Relaxed structures: Pm-3m MgAu(110) on P4/nmm SmSF(001)

6 cells of MgAu(110) on 6 of SmSF(001), with [1-12] along [100]; the film is strained by +2.9% and −3.0% in the plane and +0.5% along its normal. The learned potential PET-MAD placed the film on the substrate, for up to three pairs of terminations. DFT then relaxed up to 6 Å on each side of the interface, with the rest of the substrate held and the rest of the film rigid, and the same atoms of each slab alone.

The interface (30 Au, 36 F, 30 Mg, 36 S and 36 Sm atoms), relaxed in r2SCAN+rVV10:
168
Lattice="7.7325 0 0 0 11.5987 0 0 0 43.2" pbc="T T F"
S 1.939 0.001 6.531
S 5.805 0.001 6.531
S 1.939 3.867 6.531
S 5.805 3.867 6.531
S 1.939 7.734 6.531
S 5.805 7.734 6.531
Sm 0.008 1.929 7.46
Sm 3.874 1.929 7.46
Sm 0.008 5.796 7.46
Sm 3.874 5.796 7.46
Sm 0.008 9.662 7.46
Sm 3.874 9.662 7.46
F 0.007 0 8.965
F 3.874 0 8.965
F 1.937 1.933 8.965
F 5.803 1.933 8.965
F 0.007 3.866 8.965
F 3.874 3.866 8.965
F 1.937 5.8 8.965
F 5.803 5.8 8.965
F 0.007 7.732 8.965
F 3.874 7.732 8.965
F 1.937 9.666 8.965
F 5.803 9.666 8.965
Sm 1.931 0 10.488
Sm 5.797 0 10.488
Sm 1.931 3.866 10.488
Sm 5.797 3.866 10.488
Sm 1.931 7.733 10.488
Sm 5.797 7.733 10.488
S 0 1.933 11.293
S 3.866 1.933 11.293
S 0 5.799 11.293
S 3.866 5.799 11.293
S 0 9.666 11.293
S 3.866 9.666 11.293
S 1.933 0 13.312
S 5.799 0 13.312
S 1.933 3.866 13.312
S 5.799 3.866 13.312
S 1.933 7.732 13.312
S 5.799 7.732 13.312
Sm 0 1.933 14.17
Sm 3.866 1.933 14.17
Sm 0 5.799 14.17
Sm 3.866 5.799 14.17
Sm 0 9.666 14.17
Sm 3.866 9.666 14.17
F 0 0 15.729
F 3.866 0 15.729
F 1.933 1.933 15.729
F 5.799 1.933 15.729
F 0 3.866 15.729
F 3.866 3.866 15.729
F 1.933 5.799 15.729
F 5.799 5.799 15.729
F 0 7.732 15.729
F 3.866 7.732 15.729
F 1.933 9.666 15.729
F 5.799 9.666 15.729
Sm 1.933 0 17.288
Sm 5.799 0 17.288
Sm 1.933 3.866 17.288
Sm 5.799 3.866 17.288
Sm 1.933 7.732 17.288
Sm 5.799 7.732 17.288
S 0 1.933 18.146
S 3.866 1.933 18.146
S 0 5.799 18.146
S 3.866 5.799 18.146
S 0 9.666 18.146
S 3.866 9.666 18.146
S 1.933 0 20.165
S 5.799 0 20.165
S 1.933 3.866 20.165
S 5.799 3.866 20.165
S 1.933 7.732 20.165
S 5.799 7.732 20.165
Sm 0.006 1.926 20.997
Sm 3.856 1.931 20.994
Sm 3.874 5.794 20.986
Sm 7.726 5.801 20.988
Sm 3.865 9.668 20.992
Sm 7.728 9.668 20.999
F 3.851 0.017 22.612
F 1.927 1.932 22.605
F 5.786 1.929 22.599
F 3.864 3.849 22.575
F 0.007 3.852 22.599
F 1.949 5.794 22.588
F 5.791 5.795 22.562
F 3.864 7.717 22.613
F 7.73 7.741 22.552
F 1.954 9.668 22.599
F 5.766 9.664 22.58
F 7.729 11.591 22.584
Sm 1.918 7.728 24.05
Sm 5.779 -0.001 24.081
Sm 1.945 3.876 24.103
Sm 5.81 3.857 24.086
Sm 5.778 7.723 24.137
Sm 1.929 11.592 24.178
S 7.718 5.849 24.951
S 7.709 9.642 24.982
S 0 1.878 25.062
S 3.812 1.995 25.099
S 3.919 5.706 25.067
S 3.868 9.665 25.082
Mg 7.394 0.615 27.383
Mg 7.4 6.367 27.392
Mg 4.759 10.287 27.434
Mg 2.215 2.42 27.491
Mg 4.737 4.629 27.466
Au 4.868 1.527 27.623
Au 7.237 3.527 27.61
Au 7.405 9.274 27.583
Au 2.107 5.224 27.675
Au 4.961 7.48 27.691
Mg 2.285 8.265 27.669
Au 2.14 11.211 27.67
Au 0.86 1.516 29.785
Au 3.522 3.488 29.768
Au 6.093 5.483 29.812
Mg 3.509 6.397 29.84
Au 0.888 7.215 29.808
Au 3.557 9.374 29.799
Au 6.111 11.25 29.767
Mg 3.497 0.615 29.855
Mg 6.06 2.536 29.858
Mg 0.899 4.363 29.879
Mg 6.129 8.384 29.88
Mg 0.926 10.193 29.881
Mg 7.378 0.573 32.154
Au 4.801 1.54 32.154
Mg 2.223 2.506 32.154
Au 7.378 3.473 32.154
Mg 4.801 4.439 32.154
Au 2.223 5.406 32.154
Mg 7.378 6.372 32.154
Au 4.801 7.339 32.154
Mg 2.223 8.305 32.154
Au 7.378 9.272 32.154
Mg 4.801 10.239 32.154
Au 2.223 11.205 32.154
Mg 3.514 0.573 34.456
Au 0.935 1.535 34.456
Mg 6.091 2.506 34.456
Au 3.512 3.468 34.456
Mg 0.936 4.439 34.456
Au 6.09 5.402 34.456
Mg 3.514 6.372 34.456
Au 0.935 7.335 34.456
Mg 6.091 8.305 34.456
Au 3.512 9.268 34.456
Mg 0.936 10.239 34.456
Au 6.09 11.201 34.456
Au 4.806 1.534 36.666
Au 7.384 3.467 36.666
Au 2.229 5.4 36.666
Au 4.806 7.333 36.666
Au 7.384 9.266 36.666
Au 2.229 11.199 36.666
Mg 7.383 0.569 36.814
Mg 2.228 2.502 36.814
Mg 4.806 4.436 36.814
Mg 7.383 6.369 36.814
Mg 2.228 8.302 36.814
Mg 4.806 10.235 36.814

The strained slab of Pm-3m MgAu(110) alone (30 Au and 30 Mg atoms), relaxed in r2SCAN+rVV10:
60
Lattice="7.7325 0 0 0 11.5987 0 0 0 22.4" pbc="T T F"
Mg 7.328 0.557 6.539
Mg 2.176 2.474 6.537
Mg 4.751 4.417 6.535
Mg 7.324 6.358 6.54
Mg 2.172 8.279 6.536
Mg 4.748 10.216 6.54
Au 4.755 1.521 6.694
Au 7.34 3.465 6.694
Au 2.163 5.369 6.691
Au 4.746 7.31 6.692
Au 7.332 9.254 6.696
Au 2.164 11.167 6.691
Mg 3.457 0.552 8.902
Au 0.882 1.525 8.895
Mg 6.038 2.488 8.904
Au 3.458 3.45 8.893
Mg 0.881 4.425 8.912
Au 6.031 5.379 8.897
Mg 3.455 6.351 8.902
Au 0.879 7.323 8.895
Mg 6.033 8.286 8.904
Au 3.455 9.247 8.898
Mg 0.879 10.223 8.91
Au 6.034 11.185 8.891
Mg 7.32 0.558 11.204
Au 4.742 1.525 11.204
Mg 2.165 2.491 11.204
Au 7.32 3.458 11.204
Mg 4.742 4.424 11.204
Au 2.165 5.391 11.204
Mg 7.32 6.357 11.204
Au 4.742 7.324 11.204
Mg 2.165 8.29 11.204
Au 7.32 9.257 11.204
Mg 4.742 10.224 11.204
Au 2.165 11.19 11.204
Mg 3.455 0.558 13.506
Au 0.876 1.52 13.507
Mg 6.033 2.491 13.506
Au 3.454 3.454 13.507
Mg 0.878 4.424 13.506
Au 6.032 5.387 13.507
Mg 3.455 6.357 13.506
Au 0.876 7.32 13.507
Mg 6.033 8.29 13.506
Au 3.454 9.253 13.507
Mg 0.878 10.224 13.506
Au 6.032 11.186 13.507
Au 4.748 1.519 15.716
Au 7.325 3.452 15.716
Au 2.17 5.385 15.716
Au 4.748 7.318 15.716
Au 7.325 9.251 15.716
Au 2.17 11.185 15.716
Mg 7.325 0.554 15.865
Mg 2.17 2.487 15.865
Mg 4.747 4.421 15.865
Mg 7.325 6.354 15.865
Mg 2.17 8.287 15.865
Mg 4.747 10.22 15.865
